Relaxed structures: Sb(0001) on SiO2(100) (rutile structure)

The metal film is strained to fit the substrate, and the learned potential PET-MAD placed it. DFT then relaxed the substrate's upper half and the film's two nearest planes, with the rest of the film rigid.

The strained film alone (48 Sb atoms), relaxed in r2SCAN+rVV10:
48
Lattice="-8.3508 2.6679 0 -4.1754 -13.3395 0 0 0 31.6546" pbc="T T F"
Sb -3.196 -8.904 16.715
Sb -7.372 -7.552 16.717
Sb -4.17 -4.846 16.734
Sb -8.348 -3.531 16.738
Sb -6.335 -11.577 16.844
Sb -10.505 -10.214 16.841
Sb -5.222 -0.868 16.84
Sb -1.053 -2.186 16.863
Sb -4.934 -7.151 18.241
Sb -8.066 -9.801 18.348
Sb -9.118 -5.824 18.256
Sb -1.771 -4.52 18.328
Sb -5.95 -3.184 18.331
Sb -3.9 -11.139 18.359
Sb -2.831 -0.506 18.435
Sb -6.986 0.835 18.41
Sb -5.658 -9.562 20.831
Sb -9.833 -8.228 20.831
Sb -2.526 -6.894 20.831
Sb -6.702 -5.56 20.831
Sb -3.57 -2.893 20.831
Sb -7.745 -1.559 20.831
Sb -0.438 -0.225 20.831
Sb -4.614 1.109 20.831
Sb -6.354 -11.786 22.342
Sb -10.529 -10.452 22.342
Sb -3.222 -9.118 22.342
Sb -7.397 -7.784 22.342
Sb -4.266 -5.116 22.342
Sb -8.441 -3.782 22.342
Sb -1.134 -2.448 22.342
Sb -5.31 -1.114 22.342
Sb -3.918 -11.341 24.613
Sb -8.093 -10.007 24.613
Sb -4.962 -7.339 24.613
Sb -9.137 -6.005 24.613
Sb -1.83 -4.671 24.613
Sb -6.006 -3.337 24.613
Sb -2.874 -0.669 24.613
Sb -7.049 0.665 24.613
Sb -5.658 -9.562 26.123
Sb -9.833 -8.228 26.123
Sb -2.526 -6.894 26.123
Sb -6.702 -5.56 26.123
Sb -3.57 -2.893 26.123
Sb -7.745 -1.559 26.123
Sb -0.438 -0.225 26.123
Sb -4.614 1.109 26.123

The substrate's slab alone (88 O and 44 Si atoms), relaxed in r2SCAN+rVV10:
132
Lattice="-8.3508 2.6679 0 -4.1754 -13.3395 0 0 0 31.6546" pbc="T T F"
O -7.774 -12.007 5.5
O -11.95 -9.339 5.5
O -7.774 -9.339 5.5
O -3.599 -9.339 5.5
O -7.774 -6.671 5.5
O -3.599 -6.671 5.5
O -7.774 -4.003 5.5
O -3.599 -4.003 5.5
O -7.774 -1.335 5.5
O -3.599 -1.335 5.5
O -7.774 1.332 5.5
Si -12.426 -10.673 6.406
Si -8.251 -10.673 6.406
Si -4.075 -10.673 6.406
Si -8.251 -8.005 6.406
Si -4.075 -8.005 6.406
Si -8.251 -5.337 6.406
Si -4.075 -5.337 6.406
Si -8.251 -2.669 6.406
Si -4.075 -2.669 6.406
Si -8.251 -0.002 6.406
Si -4.075 -0.001 6.406
O -5.099 -12.006 7.15
O -9.274 -9.338 7.15
O -5.099 -9.338 7.15
O -9.274 -6.67 7.15
O -5.099 -6.67 7.15
O -9.274 -4.002 7.15
O -5.099 -4.002 7.15
O -9.274 -1.334 7.15
O -5.099 -1.335 7.15
O -0.924 -1.335 7.15
O -5.099 1.333 7.15
O -11.29 -10.672 7.694
O -7.115 -10.672 7.694
O -11.29 -8.004 7.694
O -7.115 -8.004 7.694
O -2.939 -8.004 7.694
O -7.115 -5.336 7.694
O -2.939 -5.336 7.694
O -7.115 -2.668 7.694
O -2.939 -2.668 7.694
O -7.115 -0.001 7.694
O -2.939 -0.001 7.694
Si -6.255 -12.006 8.477
Si -10.431 -9.338 8.477
Si -6.255 -9.338 8.477
Si -10.431 -6.67 8.477
Si -6.255 -6.67 8.477
Si -10.431 -4.002 8.477
Si -6.255 -4.002 8.477
Si -2.08 -4.002 8.477
Si -6.255 -1.334 8.477
Si -2.08 -1.334 8.477
Si -6.255 1.334 8.477
O -9.628 -10.672 9.29
O -5.452 -10.672 9.29
O -9.628 -8.004 9.29
O -5.452 -8.004 9.29
O -9.628 -5.336 9.29
O -5.452 -5.336 9.29
O -9.628 -2.668 9.29
O -5.452 -2.668 9.29
O -1.277 -2.668 9.29
O -5.452 0 9.29
O -1.277 0 9.29
O -7.536 -12.006 9.773
O -11.712 -9.338 9.773
O -7.536 -9.338 9.773
O -3.361 -9.338 9.773
O -7.536 -6.67 9.773
O -3.361 -6.67 9.773
O -7.536 -4.002 9.773
O -3.361 -4.002 9.773
O -7.536 -1.334 9.773
O -3.361 -1.334 9.773
O -7.536 1.334 9.773
Si -12.521 -10.672 10.579
Si -8.345 -10.672 10.579
Si -4.17 -10.672 10.579
Si -8.345 -8.004 10.579
Si -4.17 -8.004 10.579
Si -8.345 -5.336 10.579
Si -4.17 -5.336 10.579
Si -8.345 -2.668 10.579
Si -4.17 -2.668 10.579
Si -8.345 0 10.579
Si -4.17 0 10.579
O -5.034 -12.005 11.358
O -9.209 -9.338 11.358
O -5.033 -9.338 11.358
O -9.209 -6.67 11.358
O -5.034 -6.67 11.358
O -9.209 -4.002 11.358
O -5.034 -4.002 11.358
O -9.209 -1.334 11.358
O -5.033 -1.334 11.358
O -0.858 -1.334 11.358
O -5.034 1.334 11.358
O -11.368 -10.672 11.91
O -7.193 -10.672 11.91
O -11.368 -8.004 11.91
O -7.193 -8.004 11.91
O -3.018 -8.004 11.91
O -7.193 -5.336 11.91
O -3.018 -5.336 11.91
O -7.193 -2.668 11.91
O -3.018 -2.668 11.91
O -7.193 0 11.91
O -3.018 0 11.91
Si -6.166 -12.005 12.65
Si -10.342 -9.338 12.65
Si -6.166 -9.338 12.65
Si -10.342 -6.67 12.65
Si -6.166 -6.67 12.65
Si -10.342 -4.002 12.65
Si -6.166 -4.002 12.65
Si -1.991 -4.002 12.65
Si -6.166 -1.334 12.65
Si -1.991 -1.334 12.65
Si -6.166 1.334 12.65
O -9.861 -10.671 13.554
O -5.686 -10.671 13.554
O -9.861 -8.004 13.554
O -5.686 -8.004 13.554
O -9.861 -5.336 13.554
O -5.686 -5.336 13.554
O -9.861 -2.668 13.554
O -5.686 -2.668 13.554
O -1.511 -2.668 13.554
O -5.686 0 13.554
O -1.511 0 13.554

The strained film alone (48 Sb atoms), relaxed in r2SCAN+rVV10:
48
Lattice="-8.3508 2.6679 0 -4.1754 -13.3395 0 0 0 31.6546" pbc="T T F"
Sb -6.268 -11.425 15.555
Sb -10.444 -10.091 15.555
Sb -3.137 -8.757 15.555
Sb -7.312 -7.423 15.555
Sb -4.181 -4.755 15.555
Sb -8.356 -3.421 15.555
Sb -1.049 -2.087 15.555
Sb -5.224 -0.753 15.555
Sb -3.85 -11.043 17.103
Sb -8.025 -9.709 17.103
Sb -4.894 -7.041 17.103
Sb -9.069 -5.707 17.103
Sb -1.762 -4.373 17.103
Sb -5.938 -3.039 17.103
Sb -2.806 -0.371 17.103
Sb -6.981 0.963 17.103
Sb -5.63 -9.449 19.566
Sb -9.806 -8.115 19.566
Sb -2.499 -6.781 19.566
Sb -6.674 -5.447 19.566
Sb -3.543 -2.779 19.566
Sb -7.718 -1.445 19.566
Sb -0.411 -0.111 19.566
Sb -4.587 1.223 19.566
Sb -6.326 -11.672 21.077
Sb -10.502 -10.338 21.077
Sb -3.195 -9.004 21.077
Sb -7.37 -7.67 21.077
Sb -4.239 -5.002 21.077
Sb -8.414 -3.668 21.077
Sb -1.107 -2.334 21.077
Sb -5.282 -1 21.077
Sb -3.891 -11.227 23.348
Sb -8.066 -9.893 23.348
Sb -4.934 -7.226 23.348
Sb -9.11 -5.892 23.348
Sb -1.803 -4.558 23.348
Sb -5.978 -3.224 23.348
Sb -2.847 -0.556 23.348
Sb -7.022 0.778 23.348
Sb -5.63 -9.449 24.858
Sb -9.806 -8.115 24.858
Sb -2.499 -6.781 24.858
Sb -6.674 -5.447 24.858
Sb -3.543 -2.779 24.858
Sb -7.718 -1.445 24.858
Sb -0.411 -0.111 24.858
Sb -4.587 1.223 24.858
